Relaxed structures from a DFT study of As on P's site at the In core of the 90° Shockley partial in InP (F-43m)

They can include metastable forms and reference structures, such as a clean host or a free molecule. Learned potentials proposed many of the starting structures, and made any amorphous part.

The defect in the dipole's cell (AsIn288P287, charge -2), relaxed in r2SCAN:
576
Lattice="20.4103 -20.5032 0.021 22.9027 20.5032 -0.0398 0 0 16.707" pbc="T T T"
P 21.234 -17.516 0.046
In 23.624 -16.651 0.035
P 16.282 -14.088 0.033
P 23.518 -14.092 0.017
In 18.7 -13.238 0.026
P 11.416 -10.673 0.041
P 18.674 -10.674 0.014
In 13.84 -9.804 0.013
In 21.088 -9.821 0.005
In 8.947 -6.372 0.029
In 16.329 -6.397 0.001
P 37.69 -3.915 0.012
P 8.849 -3.816 0.045
In 3.957 -2.986 0.043
P 39.776 -0.447 0.003
P 36.892 2.937 0.033
In 39.3 3.851 0.015
P 24.597 6.425 -0.017
P 31.885 6.354 0.025
P 17.442 6.45 -0.013
In 34.31 7.244 0.011
In 19.832 7.294 -0.016
In 27.022 7.265 -0.012
P 19.835 9.844 -0.003
P 27.05 9.827 -0.006
In 15.042 10.64 0.008
In 22.234 10.693 -0.007
In 29.472 10.68 0.006
P 22.181 13.247 0.003
P 29.436 13.244 -0.004
In 17.39 14.046 -0.004
In 24.585 14.098 -0.002
P 24.454 16.652 0.004
In 19.639 17.499 0.001
P 3.581 -0.442 0.114
In 1.173 0.436 0.084
In 8.19 0.413 0.052
In 31.886 3.767 0.064
P 15.004 13.184 0.052
In 33.2 -3.08 0.219
In 14.548 0.595 0.191
P 33.943 -0.614 0.836
In 12.06 0.594 1.463
P 35.969 -0.614 1.814
P 12.75 -3.72 1.934
P 29.992 -0.496 1.914
In 12.669 -6.299 2.04
P 27.215 -3.865 2.04
In 29.615 -3.04 2.04
P 22.936 -0.424 2.037
In 25.379 0.448 1.955
P 11.43 3.037 2.013
P 25.707 2.994 2.038
In 28.169 3.817 2.039
In 6.761 3.899 2.045
In 13.791 3.942 2.04
In 9.069 7.28 2.026
P 17.632 -17.507 2.136
In 20.037 -16.649 2.13
P 19.913 -14.093 2.112
P 27.085 -14.058 2.071
In 15.025 -13.274 2.121
In 22.317 -13.241 2.102
P 15.032 -10.69 2.108
P 22.283 -10.683 2.091
P 29.448 -10.683 2.066
In 31.86 -9.902 2.07
In 10.214 -9.766 2.129
In 17.458 -9.828 2.104
In 24.683 -9.821 2.083
P 31.842 -7.369 2.065
P 17.511 -7.259 2.103
P 24.715 -7.266 2.073
P 10.229 -7.179 2.116
In 19.937 -6.405 2.088
In 27.117 -6.421 2.063
P 5.225 -3.821 2.136
P 20.091 -3.843 2.088
In 36.509 -3.123 2.116
In 22.514 -2.965 2.058
In 15.276 -2.928 2.06
P 15.906 -0.441 2.114
In 18.276 0.432 2.099
In 40.854 0.444 2.115
P 4.401 2.977 2.096
P 18.508 2.989 2.072
In 35.544 3.704 2.1
In 20.9 3.864 2.071
P 35.505 6.31 2.089
P 21.002 6.422 2.078
P 28.243 6.389 2.067
P 13.844 6.475 2.069
In 30.678 7.239 2.115
In 16.248 7.27 2.078
In 23.407 7.282 2.077
P 16.243 9.812 2.093
P 23.434 9.841 2.086
P 30.703 9.822 2.095
In 18.63 10.679 2.09
In 25.847 10.695 2.087
P 18.573 13.229 2.103
P 25.81 13.256 2.091
In 20.962 14.092 2.092
In 28.227 14.122 2.093
P 20.825 16.644 2.099
In 23.212 17.51 2.087
P 22.855 20.058 2.094
In 34.225 -6.543 2.19
In 7.648 -2.92 2.169
In 4.81 0.432 2.175
P 33.023 2.88 2.209
P 34.162 -4.014 2.34
P 7.26 -0.378 2.275
In 32.308 0.402 2.514
P 12.322 -0.42 3.857
In 28.812 0.419 3.976
P 30.621 -4.089 4.108
P 23.668 -3.849 4.143
In 26.073 -2.987 4.122
In 11.646 -2.885 4.096
P 26.423 -0.441 4.094
P 39.562 -0.437 4.121
In 37.068 0.405 4.118
P 29.351 2.94 4.148
P 14.927 2.975 4.115
In 10.273 3.935 4.114
In 24.512 3.854 4.138
P 10.26 6.475 4.114
P 21.231 -17.521 4.217
In 23.628 -16.664 4.206
P 16.271 -14.11 4.204
P 23.504 -14.109 4.191
In 18.689 -13.254 4.198
In 25.898 -13.253 4.176
P 11.419 -10.684 4.207
P 18.671 -10.691 4.187
P 25.847 -10.703 4.17
In 28.246 -9.878 4.159
In 13.831 -9.773 4.187
In 21.083 -9.835 4.179
P 21.13 -7.275 4.17
P 28.236 -7.34 4.153
P 13.857 -7.185 4.161
In 30.652 -6.605 4.158
In 16.307 -6.367 4.187
In 23.535 -6.405 4.158
In 9.031 -6.244 4.21
P 37.661 -3.878 4.244
P 16.428 -3.802 4.189
P 9.071 -3.638 4.217
In 3.931 -2.993 4.21
In 18.895 -2.963 4.17
P 3.539 -0.449 4.203
P 19.36 -0.431 4.225
In 1.128 0.428 4.204
In 14.718 0.402 4.191
In 21.791 0.44 4.16
P 22.089 2.992 4.151
P 36.845 2.962 4.176
P 7.882 3.102 4.152
In 17.314 3.839 4.153
In 39.278 3.828 4.169
P 17.408 6.398 4.169
P 24.619 6.417 4.155
P 31.872 6.361 4.224
In 34.31 7.228 4.182
In 12.657 7.286 4.157
In 19.801 7.266 4.167
In 27.043 7.271 4.158
P 12.641 9.82 4.156
P 19.818 9.823 4.179
P 27.081 9.843 4.167
In 15.05 10.616 4.192
In 22.217 10.685 4.174
In 29.504 10.725 4.181
P 15.019 13.146 4.236
P 22.164 13.24 4.182
P 29.51 13.308 4.173
In 17.375 14.074 4.197
In 24.567 14.094 4.175
P 24.43 16.648 4.177
In 19.606 17.525 4.174
In 31.845 3.78 4.287
In 32.917 -3.146 4.408
In 8.373 0.587 4.4
P 32.196 -0.656 4.92
In 10.856 0.588 5.662
P 30.158 -0.669 5.852
P 29.443 -10.692 6.249
In 27.093 -6.46 6.243
P 20.101 -3.85 6.244
P 27.152 -3.908 6.22
In 29.552 -3.16 6.179
In 22.524 -2.977 6.24
P 36.05 -0.454 6.248
P 22.949 -0.439 6.244
In 40.775 0.423 6.235
In 25.36 0.452 6.225
P 11.441 3.038 6.179
P 18.487 2.982 6.245
P 25.694 2.998 6.235
In 20.894 3.846 6.236
In 28.143 3.838 6.225
In 13.829 3.863 6.219
P 13.839 6.417 6.23
P 20.999 6.407 6.249
In 9.066 7.269 6.215
In 23.406 7.267 6.243
P 22.828 20.074 6.238
P 17.594 -17.519 6.303
In 20.007 -16.67 6.298
P 19.895 -14.108 6.289
P 27.081 -14.071 6.276
In 22.302 -13.257 6.279
In 15.063 -13.236 6.295
P 15.049 -10.664 6.271
P 22.267 -10.697 6.27
In 31.849 -9.887 6.269
In 10.22 -9.779 6.298
In 17.472 -9.821 6.274
In 24.666 -9.837 6.255
P 31.828 -7.357 6.271
P 17.524 -7.259 6.26
P 24.689 -7.284 6.25
P 10.232 -7.189 6.293
In 34.22 -6.529 6.332
In 19.947 -6.406 6.258
In 12.669 -6.304 6.275
P 5.201 -3.849 6.283
P 12.741 -3.717 6.278
In 36.438 -2.988 6.319
In 7.612 -2.926 6.272
In 15.247 -2.912 6.301
P 6.999 -0.436 6.326
In 4.631 0.421 6.318
In 18.122 0.436 6.299
P 4.386 2.979 6.278
In 35.628 3.817 6.305
In 6.757 3.885 6.266
P 28.238 6.403 6.253
P 35.552 6.389 6.271
In 16.231 7.259 6.26
In 30.673 7.254 6.305
P 16.236 9.805 6.286
P 23.432 9.827 6.255
P 30.702 9.832 6.276
In 18.621 10.683 6.267
In 25.845 10.678 6.255
P 18.564 13.235 6.288
P 25.8 13.238 6.256
In 20.95 14.109 6.266
In 28.214 14.1 6.254
P 20.808 16.663 6.267
In 23.196 17.525 6.257
P 34.142 -4.009 6.419
P 15.662 -0.375 6.413
P 33.19 2.964 6.361
In 33.626 0.448 6.692
P 10.579 -0.436 8.037
In 29.178 0.396 8.138
P 26.653 -0.442 8.224
P 25.852 -10.673 8.346
In 28.256 -9.852 8.335
P 28.254 -7.31 8.336
P 13.892 -7.236 8.337
In 23.538 -6.401 8.344
P 30.65 -3.968 8.312
P 16.49 -3.845 8.339
P 23.685 -3.841 8.331
In 18.932 -2.985 8.341
In 26.097 -2.964 8.316
In 11.268 -2.905 8.269
P 19.366 -0.45 8.334
In 21.771 0.442 8.314
P 7.939 2.985 8.331
P 22.075 2.992 8.328
P 29.409 2.951 8.281
P 15.008 3.11 8.331
In 10.299 3.897 8.277
In 17.382 3.91 8.339
In 24.498 3.86 8.323
P 10.258 6.442 8.297
P 24.603 6.417 8.337
P 17.442 6.452 8.347
In 12.659 7.256 8.317
In 19.831 7.297 8.338
In 27.028 7.256 8.345
P 12.648 9.794 8.324
P 19.834 9.846 8.35
P 27.054 9.82 8.349
In 22.232 10.7 8.342
P 22.175 13.254 8.347
In 24.579 14.104 8.343
P 24.444 16.658 8.335
P 21.216 -17.525 8.385
In 23.608 -16.664 8.379
P 16.274 -14.104 8.387
P 23.503 -14.106 8.366
In 18.688 -13.248 8.381
In 25.886 -13.218 8.35
P 11.42 -10.689 8.388
P 18.668 -10.683 8.368
In 13.841 -9.809 8.367
In 21.081 -9.828 8.36
P 21.128 -7.266 8.353
In 30.654 -6.499 8.351
In 8.949 -6.374 8.382
In 16.331 -6.399 8.353
P 37.625 -3.852 8.409
P 8.851 -3.818 8.368
In 3.948 -2.983 8.373
P 3.542 -0.443 8.437
P 39.67 -0.435 8.352
In 37.192 0.34 8.434
In 1.117 0.423 8.379
In 8.19 0.412 8.394
P 36.861 2.925 8.376
In 31.894 3.758 8.44
In 39.264 3.828 8.364
P 31.889 6.347 8.387
In 34.32 7.222 8.375
In 15.037 10.655 8.371
In 29.475 10.675 8.368
P 14.985 13.195 8.42
P 29.439 13.24 8.351
In 17.351 14.107 8.367
In 19.586 17.524 8.357
In 32.997 -3.064 8.491
In 14.549 0.598 8.545
P 33.661 -0.708 8.875
In 12.063 0.601 9.816
P 12.771 -3.724 10.276
P 29.987 -0.51 10.347
In 25.406 0.434 10.313
P 27.086 -14.063 10.423
P 22.279 -10.688 10.445
P 29.452 -10.681 10.419
In 31.864 -9.886 10.428
In 24.677 -9.827 10.439
P 31.852 -7.355 10.421
P 24.705 -7.273 10.432
In 19.938 -6.404 10.443
In 27.106 -6.43 10.423
In 12.671 -6.304 10.393
P 27.196 -3.876 10.411
P 20.096 -3.843 10.442
In 22.522 -2.967 10.418
In 29.593 -3.042 10.408
In 15.291 -2.929 10.404
P 22.952 -0.427 10.393
In 18.281 0.43 10.447
In 40.862 0.431 10.429
P 4.392 2.981 10.442
P 11.431 3.042 10.368
P 18.511 2.988 10.425
P 25.717 2.985 10.395
In 28.183 3.801 10.396
In 6.757 3.893 10.396
In 13.792 3.948 10.395
In 20.903 3.862 10.421
P 21.004 6.419 10.426
P 28.249 6.376 10.423
P 13.844 6.48 10.425
In 9.069 7.283 10.38
In 16.246 7.28 10.434
In 23.407 7.282 10.426
P 23.433 9.841 10.432
In 18.627 10.691 10.437
In 25.845 10.696 10.434
P 18.569 13.239 10.441
P 25.806 13.257 10.436
In 20.957 14.101 10.435
In 28.223 14.121 10.441
P 20.825 16.649 10.428
In 23.21 17.512 10.424
P 22.868 20.059 10.423
P 17.618 -17.515 10.482
In 20.021 -16.658 10.475
P 19.911 -14.099 10.464
In 15.022 -13.283 10.477
In 22.314 -13.246 10.454
P 15.034 -10.695 10.462
In 10.219 -9.784 10.476
In 17.457 -9.829 10.458
P 17.513 -7.259 10.457
P 10.234 -7.197 10.46
In 34.217 -6.441 10.541
P 5.203 -3.822 10.472
In 7.612 -2.903 10.464
In 36.475 -2.877 10.503
P 15.911 -0.44 10.464
P 36.033 -0.395 10.549
In 4.783 0.436 10.5
In 35.578 3.651 10.492
P 35.514 6.281 10.453
In 30.688 7.219 10.482
P 16.241 9.822 10.452
P 30.707 9.806 10.454
P 34.144 -3.914 10.621
P 7.234 -0.366 10.608
P 33.055 2.834 10.56
In 32.401 0.312 10.778
P 12.339 -0.4 12.21
In 11.716 -2.867 12.446
In 28.818 0.42 12.373
In 37.418 0.413 12.447
P 23.508 -14.105 12.543
In 25.903 -13.252 12.528
P 18.68 -10.678 12.542
P 25.855 -10.7 12.524
In 28.253 -9.87 12.51
In 13.83 -9.776 12.538
In 21.091 -9.826 12.534
P 21.134 -7.268 12.527
P 28.247 -7.331 12.509
P 13.858 -7.188 12.514
In 30.661 -6.581 12.509
In 16.307 -6.366 12.54
In 23.539 -6.401 12.518
P 30.647 -4.066 12.472
P 37.695 -3.866 12.538
P 16.43 -3.802 12.542
P 23.674 -3.846 12.51
In 18.896 -2.963 12.522
In 26.081 -2.987 12.498
P 3.552 -0.442 12.549
P 26.426 -0.442 12.472
In 1.143 0.431 12.537
In 14.732 0.411 12.543
In 21.789 0.44 12.506
P 29.363 2.939 12.515
P 14.932 2.981 12.467
P 22.089 2.992 12.502
P 7.879 3.098 12.505
In 17.318 3.843 12.504
In 10.268 3.938 12.468
In 24.511 3.853 12.485
In 39.305 3.855 12.535
P 17.41 6.4 12.519
P 24.615 6.417 12.505
P 10.261 6.48 12.469
In 34.316 7.216 12.529
In 12.657 7.296 12.513
In 19.803 7.266 12.513
In 27.038 7.27 12.503
P 12.645 9.832 12.513
P 19.821 9.82 12.519
P 27.074 9.841 12.516
In 15.046 10.652 12.541
In 22.218 10.686 12.52
In 29.497 10.716 12.531
P 22.167 13.24 12.523
P 29.498 13.297 12.523
In 17.386 14.096 12.534
In 24.569 14.096 12.522
P 24.432 16.65 12.518
In 19.651 17.522 12.532
P 21.227 -17.519 12.564
In 23.623 -16.661 12.555
P 16.295 -14.086 12.56
In 18.707 -13.238 12.551
P 11.419 -10.692 12.562
In 9.029 -6.292 12.559
As 9.077 -3.62 12.57
In 3.93 -2.987 12.557
P 19.359 -0.431 12.575
P 39.838 -0.434 12.581
P 36.91 2.964 12.58
In 31.882 3.716 12.642
P 31.888 6.317 12.586
P 15.018 13.188 12.574
In 32.949 -3.104 12.729
In 8.362 0.575 12.744
P 32.286 -0.619 13.364
In 10.849 0.585 14.009
P 30.216 -0.632 14.244
In 29.607 -3.118 14.545
P 36.244 -0.462 14.542
P 11.436 3.036 14.53
P 19.915 -14.092 14.644
P 27.087 -14.066 14.63
In 15.072 -13.225 14.643
In 22.319 -13.243 14.634
P 15.051 -10.655 14.625
P 22.282 -10.684 14.625
P 29.454 -10.677 14.603
In 31.859 -9.863 14.624
In 17.476 -9.814 14.628
In 24.681 -9.823 14.609
P 17.524 -7.254 14.615
P 24.709 -7.27 14.606
P 31.851 -7.327 14.623
In 19.946 -6.402 14.613
In 27.115 -6.442 14.599
In 12.669 -6.304 14.626
P 27.204 -3.89 14.588
P 5.18 -3.849 14.644
P 20.094 -3.847 14.602
P 12.757 -3.718 14.64
In 22.516 -2.974 14.597
In 36.531 -3.01 14.625
P 22.929 -0.435 14.599
In 25.331 0.464 14.572
In 40.967 0.456 14.648
P 4.382 2.989 14.632
P 18.487 2.982 14.597
P 25.689 3.007 14.587
In 20.893 3.848 14.586
In 6.758 3.886 14.619
In 13.825 3.86 14.571
In 28.137 3.856 14.567
P 13.839 6.416 14.582
P 20.998 6.409 14.599
P 28.233 6.417 14.603
P 35.559 6.407 14.633
In 30.674 7.248 14.642
In 9.071 7.281 14.57
In 16.23 7.261 14.607
In 23.404 7.27 14.592
P 16.238 9.808 14.625
P 23.429 9.829 14.606
P 30.701 9.827 14.624
In 18.629 10.67 14.61
In 25.841 10.68 14.605
P 18.584 13.217 14.613
P 25.797 13.24 14.608
In 20.97 14.092 14.62
In 28.212 14.1 14.606
P 20.848 16.643 14.622
In 23.232 17.517 14.62
P 22.965 20.073 14.636
P 17.63 -17.505 14.673
In 20.034 -16.65 14.66
In 10.22 -9.784 14.65
P 10.233 -7.198 14.653
In 34.243 -6.491 14.683
In 7.575 -2.908 14.682
In 15.257 -2.912 14.659
P 6.991 -0.419 14.69
In 4.622 0.431 14.678
In 18.123 0.437 14.65
In 35.674 3.841 14.653
P 34.2 -3.952 14.761
P 15.665 -0.374 14.767
P 33.248 2.923 14.751
In 33.911 0.431 15.067
P 10.576 -0.436 16.386
In 29.115 0.434 16.453
In 11.266 -2.904 16.62
P 26.619 -0.428 16.573
In 37.372 0.391 16.621
P 29.396 2.976 16.628
In 10.298 3.896 16.63
In 25.901 -13.198 16.703
P 25.876 -10.649 16.699
In 28.281 -9.816 16.688
P 21.133 -7.26 16.706
P 28.305 -7.264 16.689
P 13.89 -7.232 16.692
In 23.543 -6.396 16.694
In 30.709 -6.428 16.701
P 30.789 -3.867 16.674
P 16.484 -3.843 16.704
P 23.688 -3.836 16.683
In 18.924 -2.983 16.698
In 26.098 -2.956 16.66
P 19.356 -0.448 16.69
In 21.756 0.45 16.668
P 7.938 2.987 16.688
P 22.07 2.998 16.682
P 15.006 3.106 16.682
In 17.38 3.908 16.689
In 24.49 3.869 16.672
P 10.259 6.442 16.65
In 12.66 7.253 16.668
P 12.65 9.793 16.674
